Relaxed point defects in Ni2VAl (Fm-3m)

Each is one defect in a periodic cell, named by the atoms that it adds and removes. Nearby atoms may have rearranged, and its site needn't be the most stable one. Unless it was free, the lattice is the bulk crystal's, which may come from another functional.

One Ni vacancy (Al16Ni31V16), relaxed in r2SCAN:
63
Lattice="-5.7482 5.7482 -5.7482 5.7482 5.7482 -5.7482 5.7482 -5.7482 -5.7482" pbc="T T T"
Ni 4.286 4.286 -15.719
Al 2.881 2.881 -14.332
Ni 4.394 4.394 -13.024
Ni 7.108 4.292 -12.904
Ni 4.292 7.108 -12.904
V 0.036 0.036 -11.461
V 2.838 2.838 -11.461
Al 5.705 2.883 -11.507
V 8.61 2.878 -11.504
Al 2.883 5.705 -11.507
V 5.739 5.739 -11.481
V 2.878 8.61 -11.504
Al 2.802 0.072 -11.425
Al 0.072 2.802 -11.425
Ni 7.185 -1.434 -10.059
Ni 4.428 1.437 -10.059
Ni 7.185 1.437 -10.059
Ni 9.943 1.437 -10.059
Ni 7.185 4.308 -10.059
Ni 1.437 4.428 -10.059
Ni -1.434 7.185 -10.059
Ni 1.437 7.185 -10.059
Ni 4.308 7.185 -10.059
Ni 1.437 9.943 -10.059
Ni 4.336 4.336 -9.971
V 2.838 0.036 -8.658
Al 0.072 0.072 -8.693
V 0.036 2.838 -8.658
Al 2.802 2.802 -8.693
Al 2.883 -2.831 -8.612
Al 5.705 -0.009 -8.612
V 8.61 -0.004 -8.615
Al -2.831 2.883 -8.612
V 5.761 2.878 -8.615
Al -0.009 5.705 -8.612
Al 5.742 5.742 -8.584
V 2.878 5.761 -8.615
V -0.004 8.61 -8.615
Ni 4.228 4.228 -7.276
Ni 4.292 -4.234 -7.215
Ni 7.108 -1.417 -7.215
Ni 7.185 1.437 -7.185
Ni 4.331 1.514 -7.156
Ni -4.234 4.292 -7.215
Ni 1.514 4.331 -7.156
Ni -1.417 7.108 -7.215
Ni 1.437 7.185 -7.185
Ni 4.394 -1.52 -7.095
Ni 1.437 1.437 -7.076
Ni -1.52 4.394 -7.095
Al 2.881 -0.007 -5.787
V 5.745 0.013 -5.755
Al -0.007 2.881 -5.787
Al 5.739 2.917 -5.758
V 0.013 5.745 -5.755
Al 2.917 5.739 -5.758
V 2.883 2.883 -5.732
Ni 4.286 -1.412 -4.4
Ni -1.412 4.286 -4.4
Ni 1.437 1.437 -4.311
V 2.883 -0.009 -2.89
V -0.009 2.883 -2.89
Ni 1.437 1.437 -1.546

One V vacancy (Al16Ni32V15), relaxed in r2SCAN:
63
Lattice="-5.7482 5.7482 -5.7482 5.7482 5.7482 -5.7482 5.7482 -5.7482 -5.7482" pbc="T T T"
Ni 4.351 4.351 -12.975
V 2.885 2.885 -11.496
Al 5.748 2.874 -11.496
Al 2.874 5.748 -11.496
Ni 4.27 1.398 -10.099
Ni 7.226 1.398 -10.099
Ni 1.398 4.27 -10.099
Ni 1.398 7.226 -10.099
Ni 1.533 1.533 -9.963
Ni 4.351 4.351 -10.018
Al 0 0 -8.756
V 2.885 0 -8.612
Al 5.748 0 -8.622
V 8.612 0 -8.612
V 0 2.885 -8.612
Al 2.874 2.874 -8.622
V 5.748 2.864 -8.633
Al 0 5.748 -8.622
V 2.864 5.748 -8.633
V 0 8.612 -8.612
Ni 4.215 4.215 -7.281
Ni 1.398 -1.398 -7.226
Ni -1.398 1.398 -7.226
Ni 1.398 1.398 -7.226
Ni 4.351 -1.478 -7.146
Ni 7.146 -1.478 -7.146
Ni 4.351 1.478 -7.146
Ni 7.146 1.478 -7.146
Ni -1.478 4.351 -7.146
Ni 1.478 4.351 -7.146
Ni -1.478 7.146 -7.146
Ni 1.478 7.146 -7.146
Al 5.748 -3.008 -5.748
V 2.864 -2.864 -5.748
V 0 0 -5.748
Al 2.874 0 -5.748
V 5.748 0 -5.748
V -2.864 2.864 -5.748
Al 0 2.874 -5.748
V 2.864 2.864 -5.748
Al 5.748 3.008 -5.748
Al -3.008 5.748 -5.748
V 0 5.748 -5.748
Al 3.008 5.748 -5.748
Ni 4.351 -1.478 -4.351
Ni 4.351 1.478 -4.351
Ni -1.478 4.351 -4.351
Ni 1.478 4.351 -4.351
Ni 1.398 -1.398 -4.27
Ni -1.398 1.398 -4.27
Ni 1.398 1.398 -4.27
Ni 4.215 -4.215 -4.215
Ni -4.215 4.215 -4.215
Ni 4.215 4.215 -4.215
Al 2.874 -2.874 -2.874
V 2.885 0 -2.885
Al -2.874 2.874 -2.874
V 0 2.885 -2.885
Al 2.874 2.874 -2.874
Al 0 0 -2.74
Ni 1.533 -1.533 -1.533
Ni -1.533 1.533 -1.533
Ni 1.533 1.533 -1.533

One Al vacancy (Al15Ni32V16), relaxed in r2SCAN:
63
Lattice="-5.7482 5.7482 -5.7482 5.7482 5.7482 -5.7482 5.7482 -5.7482 -5.7482" pbc="T T T"
Ni 4.346 4.314 -15.779
V 5.751 2.875 -14.342
Ni 4.342 4.349 -13.093
Ni 7.167 1.599 -12.886
Ni 7.174 4.299 -12.883
Ni 1.595 7.148 -12.901
Ni 4.281 7.187 -12.901
V 2.872 2.886 -11.544
V 2.845 8.623 -11.494
V 0.086 0.091 -11.393
Al 2.787 0.085 -11.418
Al 0.077 2.809 -11.419
Al 5.67 2.939 -11.421
Al 2.924 5.671 -11.423
V 5.643 5.659 -11.413
Ni 4.409 1.336 -10.171
Ni 1.326 4.413 -10.157
Ni 7.214 1.435 -10.095
Ni 9.901 1.397 -10.091
Ni 1.386 7.199 -10.071
Ni 1.39 9.898 -10.077
Ni 7.151 -1.395 -9.902
Ni -1.378 7.155 -9.898
Ni 1.947 1.953 -9.548
Ni 3.798 3.796 -9.55
Al 0.074 0.078 -8.672
Al 5.669 5.663 -8.711
Al 2.875 -2.873 -8.622
V 2.874 -0.042 -8.623
V 8.622 0.001 -8.622
Al 5.674 0.078 -8.572
V -0.047 2.863 -8.621
V 5.796 2.863 -8.626
V 2.874 5.79 -8.623
Al 0.079 5.664 -8.536
Ni 3.802 1.952 -7.698
Ni 1.949 3.797 -7.695
Ni 4.363 -4.299 -7.175
Ni 4.361 -1.598 -7.165
Ni 7.151 -1.436 -7.215
Ni -4.31 4.353 -7.165
Ni -1.418 7.145 -7.186
Ni 1.34 1.336 -7.075
Ni -1.6 4.342 -7.128
Ni 4.422 4.413 -7.088
V 5.664 0.09 -5.852
V 2.904 -2.875 -5.752
Al 2.962 0.086 -5.828
Al 5.672 2.811 -5.827
Al 0.079 2.939 -5.826
V 0.103 5.66 -5.835
Al 2.823 5.67 -5.823
V 2.877 2.886 -5.701
Ni 1.599 -1.406 -4.372
Ni -1.419 1.6 -4.361
Ni -1.426 4.299 -4.364
Ni 4.312 -1.395 -4.334
Ni 1.414 1.395 -4.312
Al 2.873 -2.859 -2.876
V 2.874 0 -2.876
V -0.003 2.875 -2.904
Al 2.873 2.861 -2.877
Ni 1.38 1.406 -1.601
